Relaxed structures from a DFT study of Sn on Bi's site in free-standing monolayer BiOCl

They can include metastable forms and reference structures, such as a clean host or a free molecule. Learned potentials proposed many of the starting structures, and made any amorphous part.

A slab (Bi49Cl50O50Sn, charge +2, net moment 1 μB), relaxed in r2SCAN+rVV10:
150
Lattice="19.2536 0 0 0 19.2536 0 0 0 21" pbc="T T F"
Cl 0 19.25 7.839
Cl 11.56 0.008 7.874
Cl 15.407 0.006 7.861
Cl 7.721 3.849 7.86
Cl 11.58 3.842 7.889
Cl 15.432 3.821 7.879
Cl 19.246 3.843 7.861
Cl 3.858 3.857 7.852
Cl 3.847 7.72 7.859
Cl 7.709 7.71 7.873
Cl 11.57 7.684 7.876
Cl 15.414 7.672 7.889
Cl 19.245 7.692 7.874
Cl 11.544 11.542 7.873
Cl 15.407 11.532 7.859
Cl 0.009 11.56 7.874
Cl 3.841 11.58 7.889
Cl 7.684 11.568 7.876
Cl 0.008 15.407 7.861
Cl 3.824 15.43 7.879
Cl 7.675 15.411 7.889
Cl 11.533 15.405 7.86
Cl 15.396 15.395 7.853
Cl 3.848 19.244 7.861
Cl 7.696 19.245 7.874
Bi 1.942 1.945 9.168
Bi 5.802 1.94 9.219
Bi 9.638 1.923 9.238
Bi 13.483 1.904 9.249
Bi 17.303 1.952 9.206
Bi 1.942 5.803 9.218
Bi 5.787 5.785 9.219
Bi 9.633 5.775 9.233
Bi 13.474 5.78 9.238
Bi 17.35 5.773 9.247
Bi 1.924 9.638 9.237
Bi 5.777 9.633 9.233
Bi 9.628 9.627 9.234
Bi 13.478 9.622 9.233
Bi 17.33 9.618 9.237
Bi 1.905 13.483 9.248
Bi 5.781 13.474 9.238
Bi 9.622 13.478 9.233
Bi 13.47 13.469 9.22
Bi 17.314 13.454 9.219
Bi 1.952 17.304 9.204
Bi 5.771 17.35 9.248
Bi 9.617 17.33 9.237
Bi 13.453 17.313 9.22
Bi 17.312 17.313 9.167
O 1.878 0.027 10.475
O 5.771 0.016 10.511
O 9.627 0 10.509
O 0.029 1.877 10.475
O 3.853 1.925 10.469
O 7.705 1.925 10.499
O 11.561 1.922 10.512
O 15.444 1.901 10.517
O 5.799 3.85 10.475
O 9.632 3.847 10.508
O 13.504 3.838 10.524
O 17.353 3.81 10.516
O 1.926 3.852 10.469
O 15.416 5.75 10.524
O 0.017 5.769 10.511
O 3.851 5.799 10.476
O 7.707 5.781 10.5
O 11.564 5.768 10.511
O 1.925 7.705 10.499
O 5.782 7.707 10.5
O 9.635 7.699 10.508
O 13.486 7.689 10.511
O 17.332 7.692 10.511
O 0.001 9.627 10.509
O 3.847 9.632 10.508
O 7.699 9.634 10.507
O 11.555 9.618 10.508
O 15.408 9.621 10.508
O 13.473 11.547 10.501
O 17.329 11.549 10.499
O 1.922 11.561 10.511
O 5.768 11.564 10.511
O 9.619 11.554 10.508
O 3.839 13.504 10.524
O 7.69 13.485 10.511
O 11.547 13.471 10.501
O 15.404 13.454 10.476
O 19.238 13.484 10.512
O 1.901 15.444 10.516
O 5.751 15.415 10.524
O 9.622 15.406 10.508
O 13.455 15.403 10.476
O 17.329 15.402 10.47
O 7.693 17.331 10.512
O 11.549 17.328 10.5
O 15.401 17.328 10.47
O 3.811 17.352 10.516
O 19.226 17.377 10.475
O 13.484 19.237 10.512
O 17.376 19.225 10.475
Sn 0.001 0 11.429
Bi 7.702 0.004 11.78
Bi 3.845 0.067 11.76
Bi 0.066 3.848 11.76
Bi 11.546 3.841 11.788
Bi 3.852 3.852 11.768
Bi 7.702 3.858 11.76
Bi 15.381 3.874 11.752
Bi 0.005 7.704 11.779
Bi 3.86 7.702 11.759
Bi 7.704 7.703 11.772
Bi 11.553 7.7 11.771
Bi 15.412 7.709 11.787
Bi 3.843 11.546 11.787
Bi 7.702 11.553 11.771
Bi 11.551 11.551 11.773
Bi 15.396 11.554 11.76
Bi 19.25 11.552 11.78
Bi 3.874 15.381 11.751
Bi 7.709 15.412 11.787
Bi 11.554 15.395 11.76
Bi 15.404 15.404 11.769
Bi 19.19 15.408 11.759
Bi 11.552 19.248 11.781
Bi 15.408 19.189 11.76
Cl 5.755 1.927 13.123
Cl 9.633 1.927 13.139
Cl 13.502 1.897 13.14
Cl 2.061 2.057 13.102
Cl 13.512 5.741 13.141
Cl 17.357 5.749 13.14
Cl 1.928 5.752 13.122
Cl 5.779 5.778 13.127
Cl 9.635 5.77 13.135
Cl 1.926 9.632 13.139
Cl 5.769 9.634 13.135
Cl 9.627 9.626 13.134
Cl 13.485 9.617 13.135
Cl 17.328 9.62 13.139
Cl 1.897 13.501 13.14
Cl 5.742 13.511 13.141
Cl 9.619 13.483 13.135
Cl 13.474 13.473 13.127
Cl 17.324 13.498 13.122
Cl 17.194 17.194 13.104
Cl 9.622 17.327 13.14
Cl 13.498 17.325 13.123
Cl 5.753 17.355 13.14
Cl 17.99 1.265 13.161
Cl 1.267 17.987 13.16

A slab (Bi49Cl50O50Sn, charge +1), relaxed in r2SCAN+rVV10:
150
Lattice="19.2536 0 0 0 19.2536 0 0 0 21" pbc="T T F"
Cl 3.857 3.856 7.843
Cl 15.397 15.397 7.843
Cl 0.002 19.251 7.832
Cl 11.559 0.009 7.864
Cl 15.408 0.006 7.851
Cl 11.582 3.842 7.879
Cl 15.43 3.823 7.869
Cl 19.248 3.844 7.851
Cl 7.724 3.85 7.852
Cl 3.847 7.722 7.852
Cl 7.711 7.71 7.864
Cl 11.57 7.684 7.868
Cl 15.414 7.671 7.878
Cl 19.245 7.692 7.864
Cl 11.543 11.541 7.863
Cl 15.406 11.53 7.851
Cl 0.01 11.558 7.863
Cl 3.842 11.58 7.878
Cl 7.685 11.568 7.868
Cl 0.009 15.406 7.851
Cl 3.826 15.428 7.868
Cl 7.674 15.41 7.879
Cl 11.531 15.405 7.851
Cl 3.85 19.244 7.852
Cl 7.696 19.245 7.864
Bi 1.939 1.945 9.173
Bi 5.801 1.937 9.219
Bi 9.636 1.923 9.241
Bi 17.302 1.953 9.203
Bi 1.942 5.804 9.218
Bi 5.787 5.784 9.225
Bi 9.634 5.774 9.239
Bi 13.475 5.778 9.241
Bi 1.924 9.637 9.24
Bi 5.776 9.634 9.239
Bi 9.627 9.626 9.241
Bi 13.478 9.619 9.238
Bi 17.329 9.621 9.24
Bi 5.78 13.475 9.241
Bi 9.62 13.478 9.238
Bi 13.47 13.469 9.225
Bi 17.315 13.454 9.219
Bi 1.951 17.303 9.2
Bi 9.618 17.33 9.24
Bi 13.451 17.314 9.219
Bi 17.31 17.315 9.172
Bi 13.484 1.904 9.252
Bi 17.35 5.774 9.251
Bi 1.905 13.484 9.25
Bi 5.769 17.349 9.251
O 1.878 0.027 10.479
O 5.768 0.015 10.512
O 9.627 0 10.51
O 0.03 1.876 10.478
O 3.853 1.924 10.471
O 7.706 1.924 10.5
O 11.561 1.921 10.512
O 15.44 1.9 10.516
O 9.634 3.849 10.509
O 13.506 3.839 10.525
O 17.354 3.813 10.516
O 1.925 3.853 10.47
O 5.796 3.853 10.477
O 15.416 5.748 10.525
O 0.015 5.768 10.512
O 3.853 5.796 10.477
O 7.708 5.78 10.501
O 11.564 5.765 10.511
O 1.923 7.706 10.499
O 5.781 7.707 10.501
O 9.634 7.7 10.508
O 13.489 7.69 10.511
O 17.333 7.693 10.511
O 0 9.627 10.51
O 3.849 9.633 10.509
O 7.7 9.633 10.508
O 11.554 9.619 10.507
O 15.405 9.62 10.508
O 13.473 11.545 10.5
O 17.33 11.548 10.499
O 1.922 11.561 10.511
O 5.766 11.563 10.511
O 9.62 11.553 10.508
O 3.84 13.505 10.525
O 7.692 13.487 10.511
O 11.547 13.472 10.501
O 15.401 13.457 10.476
O 19.239 13.486 10.512
O 1.9 15.44 10.515
O 5.75 15.413 10.525
O 9.621 15.404 10.509
O 13.457 15.4 10.476
O 17.33 15.401 10.471
O 7.693 17.331 10.513
O 11.548 17.33 10.5
O 15.401 17.329 10.471
O 3.815 17.351 10.515
O 19.226 17.377 10.478
O 13.486 19.238 10.513
O 17.377 19.224 10.479
Sn 0.001 0 11.428
Bi 15.386 3.871 11.749
Bi 3.872 15.385 11.747
Bi 7.701 0.005 11.779
Bi 3.843 0.068 11.756
Bi 11.547 3.843 11.786
Bi 0.066 3.851 11.756
Bi 3.856 3.856 11.764
Bi 7.702 3.857 11.762
Bi 0.006 7.705 11.777
Bi 3.86 7.702 11.761
Bi 7.705 7.704 11.773
Bi 11.554 7.7 11.775
Bi 15.41 7.709 11.785
Bi 3.844 11.547 11.786
Bi 11.55 11.55 11.772
Bi 7.701 11.553 11.776
Bi 15.395 11.554 11.761
Bi 19.248 11.553 11.778
Bi 7.709 15.41 11.786
Bi 11.555 15.395 11.761
Bi 15.403 15.399 11.766
Bi 19.191 15.409 11.755
Bi 11.55 19.247 11.779
Bi 15.406 19.189 11.757
Cl 5.753 1.927 13.133
Cl 2.057 2.052 13.11
Cl 1.925 5.751 13.132
Cl 5.778 5.778 13.139
Cl 9.635 5.769 13.147
Cl 1.925 9.633 13.149
Cl 5.768 9.634 13.147
Cl 9.627 9.626 13.147
Cl 13.486 9.617 13.147
Cl 17.328 9.62 13.149
Cl 9.619 13.483 13.147
Cl 13.474 13.473 13.139
Cl 17.323 13.499 13.132
Cl 17.194 17.194 13.113
Cl 13.5 17.327 13.132
Cl 17.987 1.266 13.164
Cl 9.633 1.926 13.15
Cl 13.504 1.896 13.152
Cl 13.512 5.741 13.151
Cl 17.357 5.746 13.152
Cl 1.896 13.504 13.152
Cl 5.742 13.51 13.152
Cl 9.62 17.327 13.15
Cl 5.75 17.354 13.152
Cl 1.262 17.99 13.168

A slab (Bi49Cl50O50Sn, net moment 1 μB), relaxed in r2SCAN+rVV10:
150
Lattice="19.2536 0 0 0 19.2536 0 0 0 21" pbc="T T F"
Cl 3.856 -0.001 7.845
Cl 0 3.85 7.844
Cl 0.001 15.401 7.846
Cl 0.001 19.251 7.829
Cl 15.401 19.251 7.845
Cl 7.707 -0.001 7.861
Cl 11.547 0 7.862
Cl 3.848 3.848 7.851
Cl 15.406 3.848 7.852
Cl 7.703 3.853 7.866
Cl 11.55 3.853 7.866
Cl 0 7.705 7.861
Cl 3.85 7.702 7.866
Cl 7.7 7.7 7.871
Cl 11.554 7.7 7.871
Cl 15.403 7.704 7.866
Cl 0.002 11.549 7.862
Cl 3.851 11.549 7.866
Cl 15.404 11.549 7.867
Cl 7.701 11.552 7.871
Cl 11.552 11.551 7.871
Cl 3.85 15.406 7.852
Cl 7.705 15.4 7.866
Cl 11.55 15.401 7.866
Cl 15.403 15.403 7.852
Bi 1.938 1.941 9.207
Bi 5.781 1.919 9.25
Bi 17.315 1.941 9.208
Bi 1.922 5.784 9.249
Bi 17.335 5.783 9.25
Bi 1.939 17.317 9.209
Bi 17.317 17.319 9.21
Bi 9.629 1.922 9.254
Bi 13.474 1.919 9.251
Bi 5.776 5.774 9.254
Bi 9.628 5.772 9.254
Bi 13.481 5.773 9.255
Bi 1.924 9.63 9.254
Bi 5.774 9.628 9.255
Bi 9.628 9.627 9.257
Bi 13.48 9.628 9.255
Bi 17.329 9.629 9.255
Bi 1.92 13.475 9.251
Bi 5.774 13.481 9.255
Bi 9.627 13.48 9.255
Bi 13.481 13.481 9.255
Bi 17.335 13.476 9.251
Bi 5.78 17.333 9.25
Bi 9.627 17.329 9.255
Bi 13.475 17.332 9.251
O 1.896 -0.001 10.48
O 5.776 0 10.514
O 9.627 0 10.519
O 13.479 0 10.515
O 17.358 -0.001 10.481
O 0.001 1.895 10.478
O 3.841 1.917 10.494
O 7.701 1.924 10.517
O 11.553 1.925 10.517
O 15.414 1.917 10.495
O 1.918 3.84 10.493
O 5.772 3.845 10.514
O 13.482 3.844 10.515
O 17.337 3.84 10.494
O 9.627 3.851 10.521
O 0.001 5.774 10.514
O 3.844 5.772 10.514
O 7.698 5.774 10.519
O 11.556 5.774 10.519
O 15.41 5.771 10.515
O 1.924 7.7 10.517
O 5.773 7.698 10.519
O 9.627 7.7 10.522
O 13.481 7.698 10.52
O 17.33 7.701 10.517
O 0.001 9.627 10.52
O 3.85 9.627 10.521
O 7.7 9.626 10.522
O 11.554 9.626 10.522
O 15.404 9.627 10.521
O 1.924 11.553 10.518
O 5.774 11.555 10.52
O 9.627 11.553 10.522
O 13.481 11.554 10.52
O 17.33 11.553 10.518
O 0.001 13.48 10.515
O 3.845 13.482 10.515
O 7.699 13.479 10.52
O 11.555 13.479 10.52
O 15.409 13.481 10.515
O 1.919 15.414 10.496
O 5.774 15.408 10.515
O 9.628 15.403 10.522
O 13.481 15.408 10.515
O 17.336 15.414 10.496
O 3.842 17.335 10.495
O 7.701 17.329 10.518
O 11.553 17.329 10.518
O 15.412 17.335 10.496
O 0 17.361 10.485
Sn 0.001 0.007 11.524
Bi 3.814 0.002 11.774
Bi 7.694 0 11.783
Bi 11.56 -0.002 11.784
Bi 15.438 0.002 11.776
Bi 0.003 3.82 11.773
Bi 3.84 3.84 11.774
Bi 7.699 3.849 11.783
Bi 11.557 3.848 11.784
Bi 15.417 3.841 11.775
Bi 0.001 7.698 11.783
Bi 3.85 7.7 11.783
Bi 7.701 7.7 11.785
Bi 11.553 7.7 11.785
Bi 15.404 7.699 11.783
Bi 0 11.563 11.783
Bi 3.85 11.557 11.784
Bi 7.701 11.553 11.786
Bi 11.554 11.553 11.787
Bi 15.404 11.557 11.784
Bi 0.004 15.445 11.778
Bi 3.84 15.417 11.777
Bi 7.699 15.404 11.784
Bi 11.558 15.404 11.784
Bi 15.421 15.417 11.777
Cl 1.906 1.902 13.117
Cl 17.35 1.9 13.117
Cl 1.912 17.336 13.122
Cl 17.339 17.336 13.122
Cl 5.758 1.919 13.159
Cl 9.627 1.928 13.168
Cl 13.495 1.92 13.159
Cl 1.918 5.753 13.159
Cl 5.766 5.767 13.166
Cl 9.627 5.775 13.17
Cl 13.488 5.766 13.166
Cl 17.335 5.754 13.159
Cl 1.927 9.623 13.169
Cl 5.774 9.625 13.17
Cl 9.626 9.625 13.171
Cl 13.48 9.624 13.17
Cl 17.328 9.623 13.169
Cl 1.92 13.495 13.16
Cl 5.768 13.485 13.167
Cl 9.627 13.477 13.171
Cl 13.482 13.482 13.167
Cl 17.33 13.493 13.16
Cl 5.759 17.332 13.16
Cl 9.627 17.327 13.169
Cl 13.492 17.337 13.16

A slab (Bi49Cl50O50Sn, charge +1), relaxed in HSE06:
150
Lattice="19.2772 0 0 0 19.2772 0 0 0 21" pbc="T T F"
Cl 15.43 0.009 7.845
Cl 7.729 3.85 7.835
Cl 19.266 3.845 7.845
Cl 3.864 3.863 7.834
Cl 3.848 7.729 7.835
Cl 7.72 7.721 7.846
Cl 11.586 7.691 7.849
Cl 15.428 11.547 7.836
Cl 7.691 11.586 7.849
Cl 11.557 11.556 7.846
Cl 0.01 15.429 7.845
Cl 11.547 15.428 7.835
Cl 15.412 15.412 7.835
Cl 0 19.274 7.828
Cl 3.847 19.265 7.845
Cl 11.574 0.009 7.853
Cl 11.594 3.848 7.864
Cl 15.457 3.819 7.858
Cl 15.43 7.683 7.864
Cl 19.268 7.702 7.853
Cl 0.008 11.574 7.853
Cl 3.847 11.594 7.864
Cl 7.684 15.429 7.864
Cl 3.819 15.457 7.859
Cl 7.703 19.269 7.853
Bi 1.935 1.937 9.181
Bi 5.811 1.95 9.218
Bi 9.648 1.924 9.236
Bi 17.317 1.962 9.209
Bi 1.95 5.812 9.218
Bi 5.789 5.788 9.22
Bi 9.644 5.782 9.231
Bi 13.485 5.793 9.234
Bi 1.925 9.649 9.236
Bi 5.783 9.645 9.231
Bi 9.639 9.639 9.233
Bi 13.495 9.634 9.231
Bi 17.353 9.63 9.236
Bi 5.793 13.485 9.234
Bi 9.633 13.496 9.231
Bi 13.49 13.49 9.221
Bi 17.329 13.468 9.219
Bi 1.961 17.318 9.208
Bi 13.467 17.329 9.218
Bi 17.343 17.344 9.18
Bi 9.629 17.353 9.237
Bi 13.504 1.904 9.252
Bi 17.375 5.775 9.252
Bi 1.904 13.505 9.252
Bi 5.773 17.375 9.252
O 1.877 0.032 10.48
O 5.774 0.015 10.507
O 9.639 0 10.5
O 0.033 1.876 10.48
O 3.859 1.927 10.47
O 7.716 1.925 10.489
O 11.574 1.922 10.503
O 15.457 1.902 10.512
O 13.519 3.846 10.512
O 17.375 3.82 10.512
O 1.927 3.858 10.47
O 5.81 3.858 10.462
O 9.645 3.854 10.495
O 0.015 5.774 10.507
O 3.858 5.81 10.462
O 7.718 5.789 10.487
O 11.576 5.775 10.495
O 15.432 5.758 10.512
O 1.925 7.716 10.489
O 5.789 7.719 10.487
O 9.646 7.711 10.491
O 13.503 7.701 10.496
O 17.355 7.703 10.502
O 0 9.639 10.5
O 3.854 9.645 10.495
O 7.71 9.646 10.491
O 11.567 9.631 10.491
O 15.424 9.633 10.495
O 1.922 11.574 10.503
O 5.774 11.576 10.496
O 9.631 11.567 10.491
O 13.488 11.559 10.487
O 17.352 11.561 10.489
O 3.846 13.519 10.512
O 7.701 13.503 10.496
O 11.559 13.488 10.487
O 15.419 13.468 10.463
O 19.262 13.504 10.507
O 5.758 15.431 10.512
O 9.633 15.423 10.495
O 13.468 15.419 10.462
O 17.351 15.419 10.47
O 1.902 15.457 10.512
O 3.821 17.375 10.512
O 7.703 17.355 10.503
O 11.561 17.352 10.489
O 15.419 17.351 10.47
O 19.245 17.401 10.48
O 17.4 19.245 10.48
O 13.504 19.262 10.507
Sn 0.001 0 11.42
Bi 3.86 0.069 11.744
Bi 0.067 3.861 11.743
Bi 7.707 3.866 11.739
Bi 15.384 3.894 11.733
Bi 3.867 7.708 11.739
Bi 7.712 7.712 11.749
Bi 11.566 11.566 11.749
Bi 15.412 11.571 11.74
Bi 3.892 15.385 11.733
Bi 11.57 15.412 11.739
Bi 19.209 15.418 11.743
Bi 15.418 19.21 11.743
Bi 7.714 0.004 11.761
Bi 3.849 3.85 11.758
Bi 11.553 3.849 11.764
Bi 0.005 7.715 11.761
Bi 11.563 7.714 11.751
Bi 15.428 7.725 11.764
Bi 3.849 11.554 11.764
Bi 7.714 11.564 11.751
Bi 19.273 11.564 11.761
Bi 7.724 15.429 11.764
Bi 15.428 15.429 11.758
Bi 11.564 19.273 11.761
Cl 5.763 1.933 13.126
Cl 9.649 1.929 13.141
Cl 13.521 1.901 13.149
Cl 2.101 2.099 13.138
Cl 13.532 5.745 13.143
Cl 1.933 5.761 13.126
Cl 5.794 5.794 13.129
Cl 9.652 5.778 13.135
Cl 17.377 5.754 13.149
Cl 1.928 9.649 13.141
Cl 9.638 9.638 13.135
Cl 13.5 9.625 13.135
Cl 17.349 9.627 13.141
Cl 5.777 9.651 13.135
Cl 1.901 13.521 13.149
Cl 5.746 13.531 13.143
Cl 9.626 13.499 13.135
Cl 13.483 13.482 13.13
Cl 17.344 13.514 13.126
Cl 17.177 17.176 13.138
Cl 9.628 17.349 13.141
Cl 13.513 17.344 13.126
Cl 5.757 17.376 13.149
Cl 18.041 1.235 13.172
Cl 1.238 18.039 13.172

A slab (Bi49Cl50O50Sn, net moment 1 μB), relaxed in HSE06:
150
Lattice="19.2772 0 0 0 19.2772 0 0 0 21" pbc="T T F"
Cl 3.86 -0.002 7.842
Cl 15.418 -0.002 7.841
Cl -0.001 3.856 7.84
Cl 3.852 3.851 7.849
Cl 15.425 3.851 7.849
Cl 0 15.417 7.842
Cl 3.854 15.424 7.848
Cl 15.422 15.423 7.849
Cl 0 19.273 7.825
Cl 7.716 0 7.86
Cl 11.561 0.001 7.86
Cl 7.713 3.858 7.865
Cl 11.563 3.858 7.864
Cl 0 7.714 7.86
Cl 3.856 7.713 7.864
Cl 7.71 7.71 7.869
Cl 11.567 7.71 7.869
Cl 15.421 7.714 7.864
Cl 0.001 11.561 7.86
Cl 3.857 11.562 7.864
Cl 7.711 11.565 7.869
Cl 11.566 11.565 7.868
Cl 15.421 11.561 7.864
Cl 7.715 15.419 7.864
Cl 11.563 15.419 7.864
Bi 1.944 1.948 9.213
Bi 17.333 1.947 9.212
Bi 1.945 17.336 9.213
Bi 17.334 17.336 9.214
Bi 5.789 1.922 9.26
Bi 9.64 1.925 9.264
Bi 13.489 1.921 9.26
Bi 1.924 5.792 9.26
Bi 5.782 5.781 9.264
Bi 9.639 5.78 9.263
Bi 13.497 5.781 9.264
Bi 17.356 5.792 9.259
Bi 1.926 9.641 9.264
Bi 5.781 9.64 9.263
Bi 9.639 9.639 9.265
Bi 13.497 9.64 9.263
Bi 17.35 9.641 9.264
Bi 1.922 13.49 9.26
Bi 5.781 13.498 9.264
Bi 9.639 13.498 9.262
Bi 13.498 13.498 9.264
Bi 17.357 13.491 9.26
Bi 5.788 17.355 9.259
Bi 9.639 17.351 9.264
Bi 13.49 17.354 9.259
O 1.898 -0.001 10.477
O 5.783 0 10.515
O 9.639 0 10.52
O 13.495 0 10.515
O 17.38 -0.001 10.477
O 0 1.898 10.475
O 3.845 1.92 10.494
O 7.71 1.927 10.519
O 11.567 1.927 10.518
O 15.433 1.92 10.494
O 1.92 3.845 10.493
O 5.78 3.849 10.516
O 13.498 3.849 10.515
O 17.358 3.845 10.493
O 9.639 3.856 10.522
O 0 5.782 10.515
O 3.849 5.78 10.515
O 7.708 5.781 10.52
O 11.57 5.781 10.52
O 15.428 5.78 10.515
O 1.927 7.711 10.519
O 5.781 7.708 10.521
O 9.639 7.71 10.523
O 13.497 7.708 10.52
O 17.351 7.711 10.518
O 0 9.639 10.521
O 3.855 9.639 10.522
O 7.71 9.639 10.523
O 11.568 9.638 10.522
O 15.422 9.639 10.522
O 1.927 11.568 10.519
O 5.781 11.569 10.52
O 9.639 11.567 10.523
O 13.497 11.569 10.52
O 17.351 11.567 10.519
O 0 13.495 10.515
O 3.85 13.497 10.515
O 7.708 13.496 10.52
O 11.569 13.496 10.52
O 15.428 13.497 10.515
O 1.92 15.433 10.495
O 5.781 15.428 10.515
O 9.639 15.422 10.522
O 13.496 15.428 10.515
O 17.357 15.433 10.495
O 0 17.381 10.479
O 3.846 17.357 10.494
O 7.711 17.35 10.519
O 11.567 17.351 10.519
O 15.432 17.356 10.494
Sn 0.001 0.005 11.498
Bi 3.817 0.003 11.767
Bi 7.704 0 11.776
Bi 11.575 -0.002 11.777
Bi 15.46 0.002 11.768
Bi 0.001 3.823 11.767
Bi 3.844 3.845 11.769
Bi 15.436 3.845 11.769
Bi 7.709 3.855 11.776
Bi 11.571 3.854 11.776
Bi 0.001 7.707 11.776
Bi 3.856 7.71 11.776
Bi 7.711 7.711 11.778
Bi 11.567 7.711 11.777
Bi 15.422 7.71 11.776
Bi 0 11.577 11.776
Bi 3.856 11.572 11.776
Bi 7.711 11.568 11.778
Bi 11.568 11.568 11.778
Bi 15.422 11.572 11.776
Bi 3.843 15.437 11.77
Bi 7.708 15.423 11.776
Bi 11.571 15.422 11.776
Bi 15.439 15.437 11.77
Bi 0.003 15.465 11.769
Cl 1.916 1.912 13.121
Cl 17.362 1.912 13.122
Cl 1.92 17.355 13.124
Cl 17.355 17.353 13.123
Cl 5.762 1.921 13.162
Cl 9.638 1.931 13.172
Cl 13.515 1.921 13.162
Cl 1.919 5.759 13.162
Cl 5.773 5.774 13.17
Cl 9.639 5.782 13.173
Cl 13.504 5.773 13.17
Cl 17.357 5.759 13.162
Cl 1.93 9.636 13.173
Cl 5.78 9.637 13.173
Cl 9.638 9.637 13.175
Cl 13.497 9.637 13.173
Cl 17.349 9.636 13.173
Cl 1.921 13.514 13.163
Cl 5.775 13.502 13.17
Cl 9.638 13.494 13.174
Cl 13.5 13.5 13.17
Cl 17.353 13.513 13.162
Cl 9.639 17.348 13.173
Cl 5.764 17.354 13.162
Cl 13.512 17.357 13.162

A slab (Bi49Cl50O50Sn, charge -1), relaxed in r2SCAN+rVV10:
150
Lattice="19.2536 0 0 0 19.2536 0 0 0 21" pbc="T T F"
Cl 3.855 -0.001 7.833
Cl 7.703 0.001 7.827
Cl 11.551 0 7.827
Cl 7.704 3.848 7.817
Cl 11.549 3.847 7.817
Cl 0 3.85 7.833
Cl 3.854 3.853 7.833
Cl 15.399 3.852 7.833
Cl -0.001 7.701 7.826
Cl 3.846 7.703 7.816
Cl 7.702 7.702 7.808
Cl 11.551 7.703 7.808
Cl 15.406 7.705 7.816
Cl 3.847 11.548 7.816
Cl 15.406 11.548 7.817
Cl 0.001 11.551 7.826
Cl 7.703 11.55 7.808
Cl 11.551 11.55 7.809
Cl -0.001 15.398 7.831
Cl 3.857 15.398 7.832
Cl 7.707 15.406 7.817
Cl 11.549 15.406 7.817
Cl 15.397 15.398 7.832
Cl 0 19.25 7.844
Cl 15.4 19.251 7.833
Bi 5.767 1.924 9.235
Bi 9.629 1.92 9.223
Bi 13.49 1.925 9.235
Bi 1.927 5.768 9.234
Bi 5.773 5.77 9.218
Bi 9.629 5.774 9.211
Bi 13.485 5.771 9.219
Bi 17.331 5.768 9.235
Bi 1.922 9.629 9.221
Bi 5.777 9.628 9.211
Bi 9.628 9.627 9.206
Bi 13.478 9.628 9.211
Bi 17.332 9.629 9.221
Bi 1.926 13.49 9.234
Bi 5.771 13.484 9.219
Bi 9.628 13.48 9.212
Bi 13.485 13.484 9.219
Bi 17.332 13.491 9.234
Bi 5.766 17.329 9.236
Bi 9.628 17.333 9.223
Bi 13.49 17.33 9.235
Bi 1.911 1.913 9.262
Bi 17.346 1.912 9.263
Bi 1.91 17.347 9.261
Bi 17.345 17.345 9.261
O 1.942 -0.002 10.506
O 5.767 0 10.501
O 9.627 0 10.49
O 13.487 0 10.5
O 17.313 0 10.507
O 0 1.942 10.507
O 3.856 1.933 10.509
O 7.703 1.921 10.488
O 11.551 1.921 10.488
O 15.397 1.933 10.509
O 1.934 3.858 10.508
O 5.791 3.854 10.479
O 9.627 3.851 10.477
O 13.464 3.855 10.48
O 17.321 3.858 10.509
O 0 5.768 10.499
O 3.855 5.791 10.478
O 7.706 5.78 10.477
O 11.549 5.781 10.477
O 15.399 5.792 10.479
O 1.922 7.703 10.487
O 5.781 7.706 10.477
O 9.627 7.703 10.47
O 13.473 7.706 10.477
O 17.332 7.704 10.487
O 0.001 9.627 10.489
O 3.851 9.627 10.476
O 7.704 9.627 10.47
O 11.549 9.627 10.47
O 15.403 9.627 10.476
O 5.781 11.547 10.477
O 9.627 11.55 10.47
O 13.473 11.548 10.478
O 1.922 11.55 10.487
O 17.332 11.55 10.487
O 0.001 13.486 10.498
O 3.855 13.463 10.478
O 7.706 13.473 10.478
O 11.548 13.473 10.478
O 15.399 13.463 10.479
O 1.934 15.396 10.509
O 5.792 15.399 10.479
O 9.628 15.402 10.477
O 13.464 15.399 10.48
O 17.321 15.396 10.508
O 0.001 17.309 10.504
O 3.857 17.32 10.509
O 7.703 17.332 10.489
O 11.551 17.332 10.489
O 15.398 17.32 10.508
Bi 7.702 3.852 11.743
Bi 11.556 3.854 11.744
Bi 3.855 7.702 11.742
Bi 7.704 7.703 11.738
Bi 11.551 7.703 11.738
Bi 15.401 7.701 11.743
Bi 3.854 11.555 11.743
Bi 7.704 11.551 11.739
Bi 11.552 11.551 11.739
Bi 15.401 11.555 11.743
Bi 7.7 15.401 11.744
Bi 11.555 15.401 11.744
Sn 0.002 0 11.812
Bi 3.821 0.002 11.77
Bi 7.698 0 11.754
Bi 11.558 -0.001 11.754
Bi 15.434 0.002 11.77
Bi 0.003 3.826 11.769
Bi 3.848 3.847 11.78
Bi 15.41 3.847 11.78
Bi 0.001 7.7 11.752
Bi 0.001 11.558 11.752
Bi 0.003 15.434 11.769
Bi 3.846 15.409 11.78
Bi 15.411 15.409 11.78
Cl 9.625 1.929 13.148
Cl 5.796 5.797 13.15
Cl 9.626 5.787 13.143
Cl 1.928 9.624 13.147
Cl 5.785 9.625 13.142
Cl 9.625 9.625 13.141
Cl 13.467 9.625 13.143
Cl 17.327 9.624 13.148
Cl 9.626 13.466 13.143
Cl 9.625 17.326 13.149
Cl 5.799 1.943 13.154
Cl 13.453 1.944 13.153
Cl 2.055 2.055 13.19
Cl 17.199 2.053 13.189
Cl 1.94 5.797 13.153
Cl 13.455 5.797 13.15
Cl 17.308 5.797 13.153
Cl 1.944 13.451 13.153
Cl 5.797 13.454 13.15
Cl 13.453 13.453 13.15
Cl 17.307 13.451 13.154
Cl 2.055 17.194 13.192
Cl 17.2 17.196 13.19
Cl 5.8 17.308 13.154
Cl 13.452 17.311 13.154
